Relaxed structures: P63/mmc Ta2AlC(0001) on I4/mmm Tb2O2Te(102)

14 cells of Ta2AlC(0001) on 2 of Tb2O2Te(102), with [5-4-10] along [010]; the film is strained by +4.5% and −3.5% in the plane and −0.1% along its normal. The learned potential PET-MAD placed the film on the substrate, for up to three pairs of terminations. DFT then relaxed up to 6 Å on each side of the interface, with the rest of the substrate held and the rest of the film rigid, and the same atoms of each slab alone.

The interface (28 Al, 28 C, 56 O, 56 Ta, 56 Tb and 28 Te atoms), relaxed in r2SCAN+rVV10:
252
Lattice="7.8342 0 0 0 14.6979 0 0 0 50.4" pbc="T T F"
Tb 0 8.597 7.102
Tb 3.917 8.597 7.102
O 1.957 9.524 7.348
O 5.874 9.524 7.348
Te 1.952 6.065 7.457
Te 5.869 6.065 7.457
O 1.959 2.408 7.552
O 5.877 2.408 7.552
Tb 0 3.317 8.095
Tb 3.917 3.317 8.095
Tb 1.959 0.509 8.727
Tb 5.877 0.509 8.727
Te 3.909 12.558 9.106
Te 7.826 12.558 9.106
O 0 1.444 9.212
O 3.917 1.444 9.212
O -0.001 8.83 9.186
O 3.917 8.83 9.186
Tb 1.957 9.795 9.621
Tb 5.875 9.795 9.621
Tb 3.916 6.849 10.252
Tb 7.833 6.849 10.252
Te 1.96 4.132 10.786
Te 5.877 4.132 10.786
O 1.958 7.823 10.79
O 5.875 7.823 10.79
O 1.959 0.498 10.89
O 5.876 0.498 10.89
Tb 3.916 1.386 11.469
Tb 7.833 1.386 11.469
Tb 1.958 13.172 11.865
Tb 5.875 13.172 11.865
O 0 6.765 12.448
O 3.917 6.765 12.448
Te 0 10.439 12.448
Te 3.917 10.439 12.448
O 0 14.114 12.448
O 3.917 14.114 12.448
Tb 1.958 7.693 13.032
Tb 5.876 7.693 13.032
Tb 0 4.793 13.52
Tb 3.917 4.793 13.52
Te 1.958 2.046 14.105
Te 5.876 2.046 14.105
O 1.958 5.721 14.105
O 5.876 5.721 14.105
O 1.958 13.07 14.105
O 5.876 13.07 14.105
Tb 0 13.998 14.689
Tb 3.917 13.998 14.689
Tb 1.958 11.098 15.178
Tb 5.876 11.098 15.178
O 0 4.677 15.762
O 3.917 4.677 15.762
Te 0 8.351 15.762
Te 3.917 8.351 15.762
O 0 12.026 15.762
O 3.917 12.026 15.762
Tb 1.958 5.605 16.346
Tb 5.876 5.605 16.346
Tb 0 2.705 16.835
Tb 3.917 2.705 16.835
O 1.958 3.633 17.419
O 5.876 3.633 17.419
O 1.958 10.982 17.419
O 5.876 10.982 17.419
Te 1.958 14.656 17.419
Te 5.876 14.656 17.419
Tb 0 11.91 18.004
Tb 3.917 11.91 18.004
Tb 1.958 9.01 18.492
Tb 5.876 9.01 18.492
O 0 2.589 19.076
O 3.917 2.589 19.076
Te 0 6.264 19.076
Te 3.917 6.264 19.076
O 0 9.938 19.076
O 3.917 9.938 19.076
Tb 1.958 3.517 19.661
Tb 5.876 3.517 19.661
Tb 0 0.618 20.149
Tb 3.917 0.618 20.149
O 1.958 1.545 20.733
O 5.876 1.545 20.733
O 1.958 8.894 20.733
O 5.876 8.894 20.733
Te 1.958 12.569 20.733
Te 5.876 12.569 20.733
Tb 0 9.822 21.318
Tb 3.917 9.822 21.318
Tb 1.958 6.923 21.806
Tb 5.876 6.923 21.806
O 0 0.501 22.391
O 3.917 0.501 22.391
Te 0 4.176 22.391
Te 3.917 4.176 22.391
O 0 7.85 22.391
O 3.917 7.85 22.391
Tb 1.958 1.429 22.975
Tb 5.876 1.429 22.975
Tb 0 13.228 23.463
Tb 3.917 13.228 23.463
O 1.958 6.806 24.048
O 5.876 6.806 24.048
Te 1.958 10.481 24.048
Te 5.876 10.481 24.048
O 1.958 14.155 24.048
O 5.876 14.155 24.048
Tb 0.01 7.726 24.657
Tb 3.912 7.732 24.661
Tb 1.966 4.93 25.346
Tb 5.884 4.922 25.336
O 3.915 13.176 25.696
O 7.83 13.213 25.68
O 3.93 5.797 25.831
O 0.005 5.815 25.868
Te 0.028 2.12 26.023
Te 3.964 2.104 26.164
Tb 1.961 14.134 26.239
Tb 5.873 13.974 26.299
Tb 0.031 11.076 26.457
Tb 3.861 11.135 26.696
O 1.936 12.143 27.098
Te 5.858 8.348 27.188
O 5.875 11.895 27.162
Te 2.037 8.435 27.268
O 5.851 4.947 27.644
O 2.008 4.985 27.635
Tb 0.008 5.945 28.215
Tb 3.929 6.005 28.181
O 0.133 10.666 28.515
Tb 5.91 3.031 28.719
Tb 2.002 3.151 28.828
Tb 5.956 10.658 29.147
O 3.859 11.271 29.098
Tb 1.777 11.727 29.23
O 7.82 3.916 29.27
Te 2.437 0.114 29.538
Te 6.294 14.194 29.471
O 3.955 4.085 29.719
Ta 7.748 4.005 31.398
Ta 2.732 4.984 31.573
Ta 3.863 11.279 31.638
Ta 7.137 0.914 31.708
Ta 4.902 3.007 31.661
Ta 5.566 6.166 31.695
Ta 0.476 7.163 31.708
Ta 3.279 8.192 31.681
Ta 4.385 14.528 31.686
Ta 2.099 1.9 31.787
Ta 0.99 10.272 31.83
Ta 6.641 12.407 31.764
Ta 6.062 9.241 31.853
Ta 1.577 13.442 31.851
C 4.419 4.725 32.846
C 3.842 1.539 32.917
C 6.627 2.64 32.872
C 1.585 3.666 32.877
C 7.229 5.72 32.872
C 2.187 6.756 32.863
C 2.743 9.947 32.943
C 3.303 13.084 32.932
C 6.085 14.174 32.948
C 1.021 0.514 32.97
C 4.947 7.818 32.953
C 7.777 8.862 33.006
C 5.513 11.012 32.985
C 0.485 12.04 33.029
Ta 6.12 4.325 34.117
Ta 1.075 5.37 34.134
Ta 3.86 6.4 34.149
Ta 2.749 0.162 34.217
Ta 5.54 1.211 34.181
Ta 0.489 2.285 34.185
Ta 3.309 3.306 34.161
Ta 6.672 7.451 34.208
Ta 1.661 8.501 34.192
Ta 4.424 9.567 34.214
Ta 7.215 10.632 34.247
Ta 2.215 11.677 34.206
Ta 4.986 12.749 34.192
Ta 7.773 13.811 34.234
Al 7.28 0.802 36.407
Al 2.243 1.852 36.407
Al 5.041 2.902 36.407
Al 0.005 3.952 36.407
Al 2.803 5.002 36.407
Al 5.601 6.052 36.407
Al 0.565 7.101 36.407
Al 3.362 8.151 36.407
Al 6.16 9.201 36.407
Al 1.124 10.251 36.407
Al 3.922 11.301 36.407
Al 6.72 12.351 36.407
Al 1.684 13.401 36.407
Al 4.482 14.45 36.407
Ta 2.775 0.125 38.629
Ta 5.573 1.175 38.629
Ta 0.537 2.225 38.629
Ta 3.334 3.274 38.629
Ta 6.132 4.324 38.629
Ta 1.096 5.374 38.629
Ta 3.894 6.424 38.629
Ta 6.692 7.474 38.629
Ta 1.656 8.524 38.629
Ta 4.454 9.574 38.629
Ta 7.252 10.623 38.629
Ta 2.215 11.673 38.629
Ta 5.013 12.723 38.629
Ta 7.811 13.773 38.629
C 1.082 0.483 39.886
C 3.88 1.533 39.886
C 6.678 2.583 39.886
C 1.641 3.633 39.886
C 4.439 4.682 39.886
C 7.237 5.732 39.886
C 2.201 6.782 39.886
C 4.999 7.832 39.886
C 7.797 8.882 39.886
C 2.761 9.932 39.886
C 5.559 10.982 39.886
C 0.522 12.031 39.886
C 3.32 13.081 39.886
C 6.118 14.131 39.886
Ta 7.22 0.844 41.132
Ta 2.183 1.893 41.132
Ta 4.981 2.943 41.132
Ta 7.779 3.993 41.132
Ta 2.743 5.043 41.132
Ta 5.541 6.093 41.132
Ta 0.505 7.143 41.132
Ta 3.303 8.192 41.132
Ta 6.101 9.242 41.132
Ta 1.064 10.292 41.132
Ta 3.862 11.342 41.132
Ta 6.66 12.392 41.132
Ta 1.624 13.442 41.132
Ta 4.422 14.492 41.132
Al 2.736 0.149 43.348
Al 5.533 1.199 43.348
Al 0.497 2.249 43.348
Al 3.295 3.299 43.348
Al 6.093 4.349 43.348
Al 1.057 5.399 43.348
Al 3.855 6.449 43.348
Al 6.653 7.498 43.348
Al 1.616 8.548 43.348
Al 4.414 9.598 43.348
Al 7.212 10.648 43.348
Al 2.176 11.698 43.348
Al 4.974 12.748 43.348
Al 7.772 13.798 43.348

The strained slab of P63/mmc Ta2AlC(0001) alone (28 Al, 28 C and 56 Ta atoms), relaxed in r2SCAN+rVV10:
112
Lattice="7.8342 0 0 0 14.6979 0 0 0 25.6" pbc="T T F"
Ta 7.174 0.838 7.015
Ta 2.138 1.888 7.015
Ta 4.936 2.938 7.015
Ta 7.734 3.988 7.015
Ta 2.697 5.038 7.015
Ta 5.495 6.087 7.015
Ta 0.459 7.137 7.015
Ta 3.257 8.187 7.015
Ta 6.055 9.237 7.015
Ta 1.019 10.287 7.015
Ta 3.817 11.337 7.015
Ta 6.614 12.387 7.015
Ta 1.578 13.436 7.015
Ta 4.376 14.486 7.015
C 1.039 0.477 8.204
C 3.837 1.527 8.204
C 6.635 2.577 8.204
C 1.599 3.627 8.204
C 4.397 4.676 8.204
C 7.194 5.726 8.204
C 2.158 6.776 8.204
C 4.956 7.826 8.204
C 7.754 8.876 8.204
C 2.718 9.926 8.204
C 5.516 10.976 8.204
C 0.479 12.025 8.204
C 3.277 13.075 8.204
C 6.075 14.125 8.204
Ta 2.737 0.12 9.467
Ta 5.535 1.17 9.467
Ta 0.499 2.219 9.467
Ta 3.297 3.269 9.467
Ta 6.095 4.319 9.467
Ta 1.059 5.369 9.467
Ta 3.856 6.419 9.467
Ta 6.654 7.469 9.467
Ta 1.618 8.518 9.467
Ta 4.416 9.568 9.467
Ta 7.214 10.618 9.467
Ta 2.178 11.668 9.467
Ta 4.976 12.718 9.467
Ta 7.774 13.768 9.467
Al 7.266 0.784 11.696
Al 2.229 1.834 11.696
Al 5.027 2.883 11.696
Al 7.825 3.933 11.696
Al 2.789 4.983 11.696
Al 5.587 6.033 11.696
Al 0.551 7.083 11.696
Al 3.349 8.133 11.696
Al 6.147 9.182 11.696
Al 1.11 10.232 11.696
Al 3.908 11.282 11.696
Al 6.706 12.332 11.696
Al 1.67 13.382 11.696
Al 4.468 14.432 11.696
Ta 2.761 0.106 13.918
Ta 5.559 1.156 13.918
Ta 0.523 2.206 13.918
Ta 3.321 3.256 13.918
Ta 6.119 4.306 13.918
Ta 1.082 5.355 13.918
Ta 3.88 6.405 13.918
Ta 6.678 7.455 13.918
Ta 1.642 8.505 13.918
Ta 4.44 9.555 13.918
Ta 7.238 10.605 13.918
Ta 2.201 11.655 13.918
Ta 4.999 12.704 13.918
Ta 7.797 13.754 13.918
C 1.068 0.464 15.175
C 3.866 1.514 15.175
C 6.664 2.564 15.175
C 1.627 3.614 15.175
C 4.425 4.664 15.175
C 7.223 5.713 15.175
C 2.187 6.763 15.175
C 4.985 7.813 15.175
C 7.783 8.863 15.175
C 2.747 9.913 15.175
C 5.545 10.963 15.175
C 0.508 12.013 15.175
C 3.306 13.062 15.175
C 6.104 14.112 15.175
Ta 7.206 0.825 16.421
Ta 2.17 1.875 16.421
Ta 4.968 2.925 16.421
Ta 7.766 3.974 16.421
Ta 2.729 5.024 16.421
Ta 5.527 6.074 16.421
Ta 0.491 7.124 16.421
Ta 3.289 8.174 16.421
Ta 6.087 9.224 16.421
Ta 1.05 10.273 16.421
Ta 3.848 11.323 16.421
Ta 6.646 12.373 16.421
Ta 1.61 13.423 16.421
Ta 4.408 14.473 16.421
Al 2.722 0.131 18.637
Al 5.52 1.181 18.637
Al 0.483 2.23 18.637
Al 3.281 3.28 18.637
Al 6.079 4.33 18.637
Al 1.043 5.38 18.637
Al 3.841 6.43 18.637
Al 6.639 7.48 18.637
Al 1.602 8.53 18.637
Al 4.4 9.579 18.637
Al 7.198 10.629 18.637
Al 2.162 11.679 18.637
Al 4.96 12.729 18.637
Al 7.758 13.779 18.637

The interface (28 Al, 28 C, 56 O, 56 Ta, 56 Tb and 28 Te atoms), relaxed in r2SCAN+rVV10:
252
Lattice="7.8342 0 0 0 14.6979 0 0 0 50.4" pbc="T T F"
Tb 0 8.597 7.24
Tb 3.917 8.597 7.24
O 1.957 9.524 7.486
O 5.874 9.524 7.486
Te 1.952 6.065 7.595
Te 5.869 6.065 7.595
O 1.959 2.408 7.69
O 5.877 2.408 7.69
Tb 0 3.317 8.233
Tb 3.917 3.317 8.233
Tb 1.959 0.509 8.865
Tb 5.877 0.509 8.865
Te 3.909 12.558 9.243
Te 7.826 12.558 9.243
O 0 1.444 9.349
O 3.917 1.444 9.349
O -0.001 8.83 9.323
O 3.917 8.83 9.323
Tb 1.957 9.795 9.759
Tb 5.875 9.795 9.759
Tb 3.916 6.849 10.389
Tb 7.833 6.849 10.389
Te 1.96 4.132 10.923
Te 5.877 4.132 10.923
O 1.958 7.823 10.928
O 5.875 7.823 10.928
O 1.959 0.498 11.028
O 5.876 0.498 11.028
Tb 3.916 1.386 11.607
Tb 7.833 1.386 11.607
Tb 1.958 13.172 12.002
Tb 5.875 13.172 12.002
O 0 6.765 12.585
O 3.917 6.765 12.585
Te 0 10.439 12.585
Te 3.917 10.439 12.585
O 0 14.114 12.585
O 3.917 14.114 12.585
Tb 1.958 7.693 13.17
Tb 5.876 7.693 13.17
Tb 0 4.793 13.658
Tb 3.917 4.793 13.658
Te 1.958 2.046 14.242
Te 5.876 2.046 14.242
O 1.958 5.721 14.242
O 5.876 5.721 14.242
O 1.958 13.07 14.242
O 5.876 13.07 14.242
Tb 0 13.998 14.827
Tb 3.917 13.998 14.827
Tb 1.958 11.098 15.315
Tb 5.876 11.098 15.315
O 0 4.677 15.9
O 3.917 4.677 15.9
Te 0 8.351 15.9
Te 3.917 8.351 15.9
O 0 12.026 15.9
O 3.917 12.026 15.9
Tb 1.958 5.605 16.484
Tb 5.876 5.605 16.484
Tb 0 2.705 16.972
Tb 3.917 2.705 16.972
O 1.958 3.633 17.557
O 5.876 3.633 17.557
O 1.958 10.982 17.557
O 5.876 10.982 17.557
Te 1.958 14.656 17.557
Te 5.876 14.656 17.557
Tb 0 11.91 18.141
Tb 3.917 11.91 18.141
Tb 1.958 9.01 18.63
Tb 5.876 9.01 18.63
O 0 2.589 19.214
O 3.917 2.589 19.214
Te 0 6.264 19.214
Te 3.917 6.264 19.214
O 0 9.938 19.214
O 3.917 9.938 19.214
Tb 1.958 3.517 19.798
Tb 5.876 3.517 19.798
Tb 0 0.618 20.287
Tb 3.917 0.618 20.287
O 1.958 1.545 20.871
O 5.876 1.545 20.871
O 1.958 8.894 20.871
O 5.876 8.894 20.871
Te 1.958 12.569 20.871
Te 5.876 12.569 20.871
Tb 0 9.822 21.455
Tb 3.917 9.822 21.455
Tb 1.958 6.923 21.944
Tb 5.876 6.923 21.944
O 0 0.501 22.528
O 3.917 0.501 22.528
Te 0 4.176 22.528
Te 3.917 4.176 22.528
O 0 7.85 22.528
O 3.917 7.85 22.528
Tb 1.958 1.429 23.112
Tb 5.876 1.429 23.112
Tb 0 13.228 23.601
Tb 3.917 13.228 23.601
O 1.958 6.806 24.185
O 5.876 6.806 24.185
Te 1.958 10.481 24.185
Te 5.876 10.481 24.185
O 1.958 14.155 24.185
O 5.876 14.155 24.185
Tb 0.006 7.708 24.802
Tb 3.912 7.719 24.807
Tb 1.965 4.879 25.392
Tb 5.871 4.866 25.359
O 0 13.109 25.789
O 3.924 13.115 25.83
Te 3.9 2.144 25.911
O 7.83 5.761 25.937
Te 7.803 2.122 25.969
O 3.925 5.777 25.951
Tb 5.892 13.959 26.443
Tb 1.954 14.084 26.391
Tb 0.056 11.024 26.661
Tb 3.863 11.049 26.726
O 1.877 12.043 27.271
Te 1.966 8.375 27.415
O 5.983 11.907 27.35
Te 5.912 8.39 27.507
O 1.957 4.792 27.694
O 5.877 4.787 27.652
Tb 0 5.823 28.225
Tb 3.927 5.76 28.246
Tb 5.944 2.778 28.615
Tb 1.98 2.853 28.791
O 3.774 11.045 28.846
Te 3.913 0.114 29.006
Te 0.143 0.122 29.079
Tb 5.846 11.05 29.371
Tb 2.054 12.139 29.432
O 4.049 3.592 29.47
O 7.686 3.907 29.588
O 0.293 10.873 29.686
Al 4.193 3.421 31.325
Al 7.334 4.083 31.406
Al 0.271 10.385 31.437
Al 2.138 5.554 31.514
Al 4.986 6.386 31.482
Al 7.685 7.301 31.517
Al 6.422 1.342 31.603
Al 2.755 8.411 31.605
Al 5.425 9.178 31.648
Al 1.643 2.052 31.659
Al 5.977 12.863 31.691
Al 0.784 13.975 31.658
Al 3.692 14.663 31.672
Al 3.702 11.46 31.808
Ta 2.619 3.636 33.736
Ta 5.409 4.625 33.682
Ta 0.376 5.668 33.75
Ta 0.936 8.821 33.74
Ta 6.493 10.923 33.727
Ta 1.479 12.001 33.651
Ta 2.037 0.447 33.819
Ta 4.791 1.523 33.779
Ta 7.654 2.548 33.767
Ta 3.196 6.742 33.817
Ta 5.982 7.731 33.83
Ta 7.048 14.138 33.81
Ta 3.755 9.844 33.883
Ta 4.291 13.06 33.886
C 3.122 1.877 35.045
C 5.935 2.908 35
C 0.917 3.953 35.009
C 3.73 4.993 35.01
C 6.515 6.006 35.023
C 1.472 7.088 35.016
C 7.072 9.194 35.008
C 2.008 10.26 34.992
C 7.622 12.346 34.971
C 2.552 13.384 35.037
C 0.336 0.82 35.051
C 4.285 8.116 35.084
C 4.833 11.292 35.067
C 5.368 14.492 35.062
Ta 0.322 10.613 36.244
Ta 3.67 0.116 36.302
Ta 6.471 1.174 36.292
Ta 1.44 2.224 36.283
Ta 4.247 3.269 36.27
Ta 7.041 4.304 36.265
Ta 2.011 5.348 36.272
Ta 4.822 6.384 36.293
Ta 7.619 7.447 36.279
Ta 2.555 8.499 36.288
Ta 5.384 9.551 36.305
Ta 3.101 11.65 36.279
Ta 5.934 12.699 36.293
Ta 0.871 13.751 36.275
Al 1.954 0.495 38.497
Al 4.752 1.544 38.497
Al 7.55 2.594 38.497
Al 2.514 3.644 38.497
Al 5.311 4.694 38.497
Al 0.275 5.744 38.497
Al 3.073 6.794 38.497
Al 5.871 7.843 38.497
Al 0.835 8.893 38.497
Al 3.633 9.943 38.497
Al 6.431 10.993 38.497
Al 1.394 12.043 38.497
Al 4.192 13.093 38.497
Al 6.99 14.143 38.497
Ta 3.662 0.116 40.701
Ta 6.46 1.166 40.701
Ta 1.424 2.216 40.701
Ta 4.222 3.266 40.701
Ta 7.02 4.316 40.701
Ta 1.984 5.366 40.701
Ta 4.781 6.415 40.701
Ta 7.579 7.465 40.701
Ta 2.543 8.515 40.701
Ta 5.341 9.565 40.701
Ta 0.305 10.615 40.701
Ta 3.103 11.665 40.701
Ta 5.901 12.715 40.701
Ta 0.864 13.764 40.701
C 0.324 0.806 41.954
C 3.122 1.855 41.954
C 5.92 2.905 41.954
C 0.883 3.955 41.954
C 3.681 5.005 41.954
C 6.479 6.055 41.954
C 1.443 7.105 41.954
C 4.241 8.155 41.954
C 7.039 9.204 41.954
C 2.002 10.254 41.954
C 4.8 11.304 41.954
C 7.598 12.354 41.954
C 2.562 13.404 41.954
C 5.36 14.454 41.954
Ta 2.003 0.455 43.232
Ta 4.801 1.505 43.232
Ta 7.598 2.555 43.232
Ta 2.562 3.605 43.232
Ta 5.36 4.655 43.232
Ta 0.324 5.704 43.232
Ta 3.122 6.754 43.232
Ta 5.92 7.804 43.232
Ta 0.883 8.854 43.232
Ta 3.681 9.904 43.232
Ta 6.479 10.954 43.232
Ta 1.443 12.004 43.232
Ta 4.241 13.053 43.232
Ta 7.039 14.103 43.232

The strained slab of P63/mmc Ta2AlC(0001) alone (28 Al, 28 C and 56 Ta atoms), relaxed in r2SCAN+rVV10:
112
Lattice="7.8342 0 0 0 14.6979 0 0 0 25.6" pbc="T T F"
Al 3.787 0.026 6.971
Al 6.585 1.077 6.971
Al 1.55 2.124 6.972
Al 4.347 3.177 6.971
Al 7.145 4.225 6.971
Al 2.108 5.276 6.971
Al 4.906 6.325 6.971
Al 7.704 7.376 6.971
Al 2.668 8.425 6.971
Al 5.466 9.475 6.971
Al 0.43 10.524 6.971
Al 3.227 11.575 6.971
Al 6.025 12.624 6.971
Al 0.989 13.674 6.971
Ta 2.075 0.406 9.189
Ta 4.873 1.457 9.189
Ta 7.671 2.506 9.189
Ta 2.635 3.556 9.189
Ta 5.433 4.606 9.189
Ta 0.397 5.656 9.189
Ta 3.195 6.706 9.189
Ta 5.992 7.756 9.189
Ta 0.956 8.805 9.189
Ta 3.754 9.855 9.189
Ta 6.552 10.905 9.189
Ta 1.516 11.955 9.189
Ta 4.314 13.005 9.189
Ta 7.112 14.055 9.189
C 0.371 0.768 10.436
C 3.169 1.818 10.436
C 5.967 2.868 10.436
C 0.93 3.918 10.436
C 3.728 4.968 10.436
C 6.526 6.017 10.436
C 1.49 7.067 10.436
C 4.288 8.117 10.436
C 7.086 9.167 10.436
C 2.05 10.217 10.436
C 4.847 11.267 10.436
C 7.645 12.317 10.436
C 2.609 13.366 10.436
C 5.407 14.416 10.436
Ta 3.711 0.074 11.696
Ta 6.509 1.124 11.696
Ta 1.472 2.174 11.696
Ta 4.27 3.224 11.696
Ta 7.068 4.274 11.696
Ta 2.032 5.323 11.696
Ta 4.83 6.373 11.696
Ta 7.628 7.423 11.696
Ta 2.592 8.473 11.696
Ta 5.389 9.523 11.696
Ta 0.353 10.573 11.696
Ta 3.151 11.623 11.696
Ta 5.949 12.672 11.696
Ta 0.913 13.722 11.696
Al 1.993 0.457 13.904
Al 4.791 1.507 13.904
Al 7.589 2.557 13.904
Al 2.553 3.606 13.904
Al 5.35 4.656 13.904
Al 0.314 5.706 13.904
Al 3.112 6.756 13.904
Al 5.91 7.806 13.904
Al 0.874 8.856 13.904
Al 3.672 9.905 13.904
Al 6.47 10.955 13.904
Al 1.433 12.005 13.904
Al 4.231 13.055 13.904
Al 7.029 14.105 13.904
Ta 3.701 0.079 16.108
Ta 6.499 1.128 16.108
Ta 1.463 2.178 16.108
Ta 4.261 3.228 16.108
Ta 7.059 4.278 16.108
Ta 2.022 5.328 16.108
Ta 4.82 6.378 16.108
Ta 7.618 7.428 16.108
Ta 2.582 8.477 16.108
Ta 5.38 9.527 16.108
Ta 0.344 10.577 16.108
Ta 3.142 11.627 16.108
Ta 5.94 12.677 16.108
Ta 0.903 13.727 16.108
C 0.363 0.768 17.362
C 3.16 1.818 17.362
C 5.958 2.868 17.362
C 0.922 3.917 17.362
C 3.72 4.967 17.362
C 6.518 6.017 17.362
C 1.482 7.067 17.362
C 4.28 8.117 17.362
C 7.078 9.167 17.362
C 2.041 10.217 17.362
C 4.839 11.266 17.362
C 7.637 12.316 17.362
C 2.601 13.366 17.362
C 5.399 14.416 17.362
Ta 2.042 0.417 18.639
Ta 4.839 1.467 18.639
Ta 7.637 2.517 18.639
Ta 2.601 3.567 18.639
Ta 5.399 4.617 18.639
Ta 0.363 5.667 18.639
Ta 3.161 6.716 18.639
Ta 5.958 7.766 18.639
Ta 0.922 8.816 18.639
Ta 3.72 9.866 18.639
Ta 6.518 10.916 18.639
Ta 1.482 11.966 18.639
Ta 4.28 13.016 18.639
Ta 7.078 14.066 18.639
